Relaxed structures from a DFT study of Mo(HCl)NCl2 adsorbed on Mo/N-terminated β-Mo2N(001)

They can include metastable forms and reference structures, such as a clean host or a free molecule. Learned potentials proposed many of the starting structures, and made any amorphous part.

A slab (Cl3HMo73N37), relaxed in rev-vdW-DF2 with the first 72 atoms held:
114
Lattice="12.0037 0 0 -3.0009 9.0027 0 0 0 27.5" pbc="T T F"
Mo 1.511 1.5 6
Mo 7.512 1.5 6
Mo -1.49 4.501 6
Mo 4.511 4.501 6
Mo 1.51 7.502 6
Mo 7.512 7.502 6
N 0.01 0 6.094
N 6.012 0 6.094
N 3.011 3.001 6.094
N 9.013 3.001 6.094
N 0.01 6.002 6.094
N 6.012 6.002 6.094
Mo 4.511 1.5 6.189
Mo 10.513 1.5 6.189
Mo 1.511 4.501 6.189
Mo 7.512 4.501 6.189
Mo -1.49 7.502 6.189
Mo 4.511 7.502 6.189
Mo 3.011 0 7.997
Mo 9.013 0 7.997
Mo 0.01 3.001 7.997
Mo 6.012 3.001 7.997
Mo 3.011 6.002 7.997
Mo 9.013 6.002 7.997
N 1.511 1.5 8.091
N 7.512 1.5 8.091
N -1.49 4.501 8.091
N 4.511 4.501 8.091
N 1.51 7.502 8.091
N 7.512 7.502 8.091
Mo 0.01 0 8.185
Mo 6.012 0 8.185
Mo 3.011 3.001 8.185
Mo 9.013 3.001 8.185
Mo 0.01 6.002 8.185
Mo 6.012 6.002 8.185
Mo 4.511 1.5 9.993
Mo 10.513 1.5 9.993
Mo 1.511 4.501 9.993
Mo 7.512 4.501 9.993
Mo -1.49 7.502 9.993
Mo 4.511 7.502 9.993
N 3.011 0 10.088
N 9.013 0 10.088
N 0.01 3.001 10.088
N 6.012 3.001 10.088
N 3.011 6.002 10.088
N 9.013 6.002 10.088
Mo 1.511 1.5 10.182
Mo 7.512 1.5 10.182
Mo -1.49 4.501 10.182
Mo 4.511 4.501 10.182
Mo 1.51 7.502 10.182
Mo 7.512 7.502 10.182
Mo 0.01 0 11.99
Mo 6.012 0 11.99
Mo 3.011 3.001 11.99
Mo 9.013 3.001 11.99
Mo 0.01 6.002 11.99
Mo 6.012 6.002 11.99
N 4.511 1.5 12.084
N 10.513 1.5 12.084
N 1.511 4.501 12.084
N 7.512 4.501 12.084
N -1.49 7.502 12.084
N 4.511 7.502 12.084
Mo 3.011 0 12.178
Mo 9.013 0 12.178
Mo 0.01 3.001 12.178
Mo 6.012 3.001 12.178
Mo 3.011 6.002 12.178
Mo 9.013 6.002 12.178
N 5.997 6.015 14.047
N 6.008 0.001 14.051
Mo 7.519 1.515 14.113
N 3.014 2.997 14.061
N 9.003 3.007 14.052
N 0.022 5.99 14.058
Mo 7.526 7.511 14.121
N -2.987 8.994 14.052
Mo 1.49 1.489 14.155
Mo 10.536 1.522 14.221
Mo 4.499 4.512 14.159
Mo 10.509 4.473 14.154
Mo 1.516 7.503 14.164
Mo 4.473 7.475 14.249
Mo 4.512 1.502 14.265
Mo 1.535 4.516 14.256
Mo 7.518 4.528 14.251
Mo -1.489 7.482 14.251
Mo 3.014 0.003 15.971
Mo -0.021 2.957 16.032
Mo 5.999 2.996 15.962
Mo 0.033 6.02 16.049
Mo 3.003 5.999 15.976
Mo 5.996 5.977 16.037
Mo 9.012 5.997 15.961
Mo 2.984 8.984 16.045
Mo 9.025 0.021 16.064
Mo -0.022 0.088 16.129
Mo 3.036 3.026 16.057
Mo 9.111 2.976 16.126
N 7.455 1.536 16.208
N 7.537 7.451 16.218
N 1.57 1.522 16.269
N -1.449 4.542 16.275
N 4.502 4.521 16.351
N 1.515 7.501 16.354
N 9.122 0.118 18.111
Mo 10.348 1.327 18.192
Cl 8.849 3.241 18.582
Cl -2.752 8.843 18.573
Cl -0.539 2.437 20.415
H 10.647 3.453 20.39

A slab (Cl3HMo73N37), relaxed in rev-vdW-DF2 with the first 72 atoms held:
114
Lattice="12.0037 0 0 -3.0009 9.0027 0 0 0 27.5" pbc="T T F"
Mo 1.511 1.5 6
Mo 7.512 1.5 6
Mo -1.49 4.501 6
Mo 4.511 4.501 6
Mo 1.51 7.502 6
Mo 7.512 7.502 6
N 0.01 0 6.094
N 6.012 0 6.094
N 3.011 3.001 6.094
N 9.013 3.001 6.094
N 0.01 6.002 6.094
N 6.012 6.002 6.094
Mo 4.511 1.5 6.189
Mo 10.513 1.5 6.189
Mo 1.511 4.501 6.189
Mo 7.512 4.501 6.189
Mo -1.49 7.502 6.189
Mo 4.511 7.502 6.189
Mo 3.011 0 7.997
Mo 9.013 0 7.997
Mo 0.01 3.001 7.997
Mo 6.012 3.001 7.997
Mo 3.011 6.002 7.997
Mo 9.013 6.002 7.997
N 1.511 1.5 8.091
N 7.512 1.5 8.091
N -1.49 4.501 8.091
N 4.511 4.501 8.091
N 1.51 7.502 8.091
N 7.512 7.502 8.091
Mo 0.01 0 8.185
Mo 6.012 0 8.185
Mo 3.011 3.001 8.185
Mo 9.013 3.001 8.185
Mo 0.01 6.002 8.185
Mo 6.012 6.002 8.185
Mo 4.511 1.5 9.993
Mo 10.513 1.5 9.993
Mo 1.511 4.501 9.993
Mo 7.512 4.501 9.993
Mo -1.49 7.502 9.993
Mo 4.511 7.502 9.993
N 3.011 0 10.088
N 9.013 0 10.088
N 0.01 3.001 10.088
N 6.012 3.001 10.088
N 3.011 6.002 10.088
N 9.013 6.002 10.088
Mo 1.511 1.5 10.182
Mo 7.512 1.5 10.182
Mo -1.49 4.501 10.182
Mo 4.511 4.501 10.182
Mo 1.51 7.502 10.182
Mo 7.512 7.502 10.182
Mo 0.01 0 11.99
Mo 6.012 0 11.99
Mo 3.011 3.001 11.99
Mo 9.013 3.001 11.99
Mo 0.01 6.002 11.99
Mo 6.012 6.002 11.99
N 4.511 1.5 12.084
N 10.513 1.5 12.084
N 1.511 4.501 12.084
N 7.512 4.501 12.084
N -1.49 7.502 12.084
N 4.511 7.502 12.084
Mo 3.011 0 12.178
Mo 9.013 0 12.178
Mo 0.01 3.001 12.178
Mo 6.012 3.001 12.178
Mo 3.011 6.002 12.178
Mo 9.013 6.002 12.178
N -0.006 6.011 14.048
N -2.999 9.001 14.049
Mo 1.514 1.52 14.109
N 3.005 3.003 14.05
N 9.005 2.997 14.053
N 6.015 5.984 14.055
Mo 1.534 7.508 14.133
N 3.013 8.995 14.054
Mo 4.534 1.524 14.243
Mo 7.484 1.496 14.167
Mo 1.511 4.525 14.249
Mo 4.511 4.465 14.176
Mo 10.498 4.508 14.153
Mo -1.541 7.463 14.242
Mo 7.513 7.5 14.153
Mo 10.512 1.501 14.258
Mo 7.533 4.515 14.261
Mo 4.51 7.484 14.255
Mo 9.02 0.006 15.97
Mo -0.007 3.001 15.962
Mo 9.069 3.019 16.045
Mo 0.005 5.973 16.035
Mo 3.015 5.984 15.967
Mo 9.009 6.005 15.972
Mo 6.027 6.054 16.043
Mo 8.976 8.992 16.041
Mo 3.008 0.006 16.054
Mo 5.957 0.044 16.127
Mo 3.061 2.967 16.129
Mo 6.009 2.983 16.065
N 1.435 1.533 16.205
N 1.532 7.432 16.242
N 7.573 1.501 16.265
N 4.541 4.545 16.287
N -1.497 4.527 16.355
N 7.521 7.503 16.355
N 3.015 0.031 18.108
Mo 4.214 1.265 18.127
Cl 2.862 3.199 18.611
Cl 6.483 3.216 18.736
Cl 3.203 8.937 18.667
H 6.818 1.921 18.874

A slab (Cl3HMo73N37), relaxed in rev-vdW-DF2 with the first 72 atoms held:
114
Lattice="12.0037 0 0 -3.0009 9.0027 0 0 0 27.5" pbc="T T F"
Mo 1.511 1.5 6
Mo 7.512 1.5 6
Mo -1.49 4.501 6
Mo 4.511 4.501 6
Mo 1.51 7.502 6
Mo 7.512 7.502 6
N 0.01 0 6.094
N 6.012 0 6.094
N 3.011 3.001 6.094
N 9.013 3.001 6.094
N 0.01 6.002 6.094
N 6.012 6.002 6.094
Mo 4.511 1.5 6.189
Mo 10.513 1.5 6.189
Mo 1.511 4.501 6.189
Mo 7.512 4.501 6.189
Mo -1.49 7.502 6.189
Mo 4.511 7.502 6.189
Mo 3.011 0 7.997
Mo 9.013 0 7.997
Mo 0.01 3.001 7.997
Mo 6.012 3.001 7.997
Mo 3.011 6.002 7.997
Mo 9.013 6.002 7.997
N 1.511 1.5 8.091
N 7.512 1.5 8.091
N -1.49 4.501 8.091
N 4.511 4.501 8.091
N 1.51 7.502 8.091
N 7.512 7.502 8.091
Mo 0.01 0 8.185
Mo 6.012 0 8.185
Mo 3.011 3.001 8.185
Mo 9.013 3.001 8.185
Mo 0.01 6.002 8.185
Mo 6.012 6.002 8.185
Mo 4.511 1.5 9.993
Mo 10.513 1.5 9.993
Mo 1.511 4.501 9.993
Mo 7.512 4.501 9.993
Mo -1.49 7.502 9.993
Mo 4.511 7.502 9.993
N 3.011 0 10.088
N 9.013 0 10.088
N 0.01 3.001 10.088
N 6.012 3.001 10.088
N 3.011 6.002 10.088
N 9.013 6.002 10.088
Mo 1.511 1.5 10.182
Mo 7.512 1.5 10.182
Mo -1.49 4.501 10.182
Mo 4.511 4.501 10.182
Mo 1.51 7.502 10.182
Mo 7.512 7.502 10.182
Mo 0.01 0 11.99
Mo 6.012 0 11.99
Mo 3.011 3.001 11.99
Mo 9.013 3.001 11.99
Mo 0.01 6.002 11.99
Mo 6.012 6.002 11.99
N 4.511 1.5 12.084
N 10.513 1.5 12.084
N 1.511 4.501 12.084
N 7.512 4.501 12.084
N -1.49 7.502 12.084
N 4.511 7.502 12.084
Mo 3.011 0 12.178
Mo 9.013 0 12.178
Mo 0.01 3.001 12.178
Mo 6.012 3.001 12.178
Mo 3.011 6.002 12.178
Mo 9.013 6.002 12.178
N 6.008 5.997 14.046
N 3.001 8.997 14.05
N 0 0.009 14.06
N 3.026 2.981 14.055
N 9.004 3.006 14.062
N 0.009 5.991 14.05
Mo 1.482 7.5 14.139
Mo 7.522 7.491 14.076
Mo 1.502 1.458 14.182
Mo 4.566 1.538 14.237
Mo 7.495 1.522 14.157
Mo -1.496 4.534 14.157
Mo 1.522 4.466 14.249
Mo 4.522 4.5 14.159
Mo -1.516 7.475 14.236
Mo 10.546 1.523 14.272
Mo 7.488 4.48 14.257
Mo 4.502 7.498 14.252
Mo 6.089 0.012 16.044
Mo 8.987 0.027 15.954
Mo 0.001 3.002 15.982
Mo 3.014 2.999 16.041
Mo 6.018 3.013 15.976
Mo 3.039 6.003 15.963
Mo 5.948 5.954 16.044
Mo 9.019 2.967 16.056
Mo -0.002 5.989 16.119
Mo 9.039 6.115 16.075
N 7.353 7.525 16.136
Mo -2.895 8.904 16.133
Mo 0.049 9 16.089
N 1.618 7.492 16.232
N 1.48 1.558 16.306
N 10.474 4.478 16.28
N 7.501 1.542 16.359
N 4.495 4.456 16.366
N 9.356 7.492 17.674
Mo -0.948 7.537 18.152
Cl 3.408 0.498 18.53
Cl 0.355 5.536 18.58
Cl -1.179 7.474 20.842
H -0.661 6.289 20.999

A slab (Cl3HMo73N37), relaxed in rev-vdW-DF2 with the first 72 atoms held:
114
Lattice="12.0037 0 0 -3.0009 9.0027 0 0 0 27.5" pbc="T T F"
Mo 1.511 1.5 6
Mo 7.512 1.5 6
Mo -1.49 4.501 6
Mo 4.511 4.501 6
Mo 1.51 7.502 6
Mo 7.512 7.502 6
N 0.01 0 6.094
N 6.012 0 6.094
N 3.011 3.001 6.094
N 9.013 3.001 6.094
N 0.01 6.002 6.094
N 6.012 6.002 6.094
Mo 4.511 1.5 6.189
Mo 10.513 1.5 6.189
Mo 1.511 4.501 6.189
Mo 7.512 4.501 6.189
Mo -1.49 7.502 6.189
Mo 4.511 7.502 6.189
Mo 3.011 0 7.997
Mo 9.013 0 7.997
Mo 0.01 3.001 7.997
Mo 6.012 3.001 7.997
Mo 3.011 6.002 7.997
Mo 9.013 6.002 7.997
N 1.511 1.5 8.091
N 7.512 1.5 8.091
N -1.49 4.501 8.091
N 4.511 4.501 8.091
N 1.51 7.502 8.091
N 7.512 7.502 8.091
Mo 0.01 0 8.185
Mo 6.012 0 8.185
Mo 3.011 3.001 8.185
Mo 9.013 3.001 8.185
Mo 0.01 6.002 8.185
Mo 6.012 6.002 8.185
Mo 4.511 1.5 9.993
Mo 10.513 1.5 9.993
Mo 1.511 4.501 9.993
Mo 7.512 4.501 9.993
Mo -1.49 7.502 9.993
Mo 4.511 7.502 9.993
N 3.011 0 10.088
N 9.013 0 10.088
N 0.01 3.001 10.088
N 6.012 3.001 10.088
N 3.011 6.002 10.088
N 9.013 6.002 10.088
Mo 1.511 1.5 10.182
Mo 7.512 1.5 10.182
Mo -1.49 4.501 10.182
Mo 4.511 4.501 10.182
Mo 1.51 7.502 10.182
Mo 7.512 7.502 10.182
Mo 0.01 0 11.99
Mo 6.012 0 11.99
Mo 3.011 3.001 11.99
Mo 9.013 3.001 11.99
Mo 0.01 6.002 11.99
Mo 6.012 6.002 11.99
N 4.511 1.5 12.084
N 10.513 1.5 12.084
N 1.511 4.501 12.084
N 7.512 4.501 12.084
N -1.49 7.502 12.084
N 4.511 7.502 12.084
Mo 3.011 0 12.178
Mo 9.013 0 12.178
Mo 0.01 3.001 12.178
Mo 6.012 3.001 12.178
Mo 3.011 6.002 12.178
Mo 9.013 6.002 12.178
N 3.039 2.991 14.039
N 9.004 3.015 14.045
N 0.018 6.004 14.047
N 0.008 0.013 14.064
Mo 1.535 1.481 14.069
Mo -1.509 4.537 14.111
N 6.022 6.002 14.062
N 3.018 8.994 14.068
Mo 7.501 1.512 14.158
Mo 1.53 4.489 14.242
Mo 4.511 4.498 14.165
Mo 7.461 4.451 14.237
Mo -1.456 7.53 14.235
Mo 1.482 7.5 14.172
Mo 7.55 7.518 14.184
Mo 4.554 1.526 14.255
Mo 10.52 1.498 14.258
Mo 4.51 7.485 14.269
Mo 0.008 3.015 15.928
Mo 9.007 2.925 16.039
Mo 6.001 2.993 15.981
Mo 3.063 3.054 16.032
Mo 3.03 6.014 15.98
Mo 5.984 8.999 15.985
Mo 6.032 0.007 16.064
N 1.511 1.637 16.134
Mo 0.04 6.008 16.119
Mo 6.004 6.006 16.053
Mo 8.998 5.967 16.08
Mo -2.906 8.903 16.133
Mo -0.104 8.978 16.089
N 10.496 4.421 16.201
N 1.565 7.519 16.291
N 7.433 7.542 16.309
N 7.483 1.507 16.357
N 4.543 4.519 16.365
N -1.494 8.671 17.672
Mo -1.553 6.936 18.066
Cl 8.536 5.514 18.539
Cl 0.395 5.598 18.577
H -1.524 8.898 20.294
Cl -1.598 7.694 20.778

A slab (Cl3HMo73N37), relaxed in rev-vdW-DF2 with the first 72 atoms held:
114
Lattice="12.0037 0 0 -3.0009 9.0027 0 0 0 27.5" pbc="T T F"
Mo 1.511 1.5 6
Mo 7.512 1.5 6
Mo -1.49 4.501 6
Mo 4.511 4.501 6
Mo 1.51 7.502 6
Mo 7.512 7.502 6
N 0.01 0 6.094
N 6.012 0 6.094
N 3.011 3.001 6.094
N 9.013 3.001 6.094
N 0.01 6.002 6.094
N 6.012 6.002 6.094
Mo 4.511 1.5 6.189
Mo 10.513 1.5 6.189
Mo 1.511 4.501 6.189
Mo 7.512 4.501 6.189
Mo -1.49 7.502 6.189
Mo 4.511 7.502 6.189
Mo 3.011 0 7.997
Mo 9.013 0 7.997
Mo 0.01 3.001 7.997
Mo 6.012 3.001 7.997
Mo 3.011 6.002 7.997
Mo 9.013 6.002 7.997
N 1.511 1.5 8.091
N 7.512 1.5 8.091
N -1.49 4.501 8.091
N 4.511 4.501 8.091
N 1.51 7.502 8.091
N 7.512 7.502 8.091
Mo 0.01 0 8.185
Mo 6.012 0 8.185
Mo 3.011 3.001 8.185
Mo 9.013 3.001 8.185
Mo 0.01 6.002 8.185
Mo 6.012 6.002 8.185
Mo 4.511 1.5 9.993
Mo 10.513 1.5 9.993
Mo 1.511 4.501 9.993
Mo 7.512 4.501 9.993
Mo -1.49 7.502 9.993
Mo 4.511 7.502 9.993
N 3.011 0 10.088
N 9.013 0 10.088
N 0.01 3.001 10.088
N 6.012 3.001 10.088
N 3.011 6.002 10.088
N 9.013 6.002 10.088
Mo 1.511 1.5 10.182
Mo 7.512 1.5 10.182
Mo -1.49 4.501 10.182
Mo 4.511 4.501 10.182
Mo 1.51 7.502 10.182
Mo 7.512 7.502 10.182
Mo 0.01 0 11.99
Mo 6.012 0 11.99
Mo 3.011 3.001 11.99
Mo 9.013 3.001 11.99
Mo 0.01 6.002 11.99
Mo 6.012 6.002 11.99
N 4.511 1.5 12.084
N 10.513 1.5 12.084
N 1.511 4.501 12.084
N 7.512 4.501 12.084
N -1.49 7.502 12.084
N 4.511 7.502 12.084
Mo 3.011 0 12.178
Mo 9.013 0 12.178
Mo 0.01 3.001 12.178
Mo 6.012 3.001 12.178
Mo 3.011 6.002 12.178
Mo 9.013 6.002 12.178
N 9.003 3.008 14.047
N 0.011 6.001 14.029
N 0.008 0.004 14.061
N 3.023 2.985 14.051
Mo -1.489 4.528 14.124
N 6.016 6.002 14.058
Mo 1.486 7.497 14.142
N 3.012 8.999 14.053
Mo 1.521 1.47 14.164
Mo 7.507 1.504 14.152
Mo 4.516 4.498 14.159
Mo 7.482 4.479 14.248
Mo 7.532 7.507 14.168
Mo 4.539 1.521 14.251
Mo 10.515 1.517 14.253
Mo 1.516 4.484 14.251
Mo -1.482 7.505 14.264
Mo 4.509 7.5 14.259
Mo 6.052 0.022 16.047
Mo 8.99 0.001 15.973
Mo 0.005 3.006 15.955
Mo 3.017 3.042 16.04
Mo 6.007 3.005 15.971
Mo 8.998 2.959 16.037
Mo 3.027 6.007 15.971
Mo -0.026 6.039 16.147
Mo 5.979 5.999 16.051
Mo 9.029 6.028 16.094
Mo -2.963 8.982 16.102
Mo -0.016 8.971 16.099
N 10.501 4.445 16.225
N 1.579 7.502 16.243
N 1.51 1.554 16.273
N 7.449 7.529 16.278
N 7.498 1.518 16.356
N 4.519 4.497 16.359
N -0.038 6.027 18.23
Mo -1.273 7.221 18.164
Cl 3.062 0.203 18.648
Cl 8.792 5.883 18.583
Cl 11.78 0.534 18.769
H 1.081 0.83 18.909
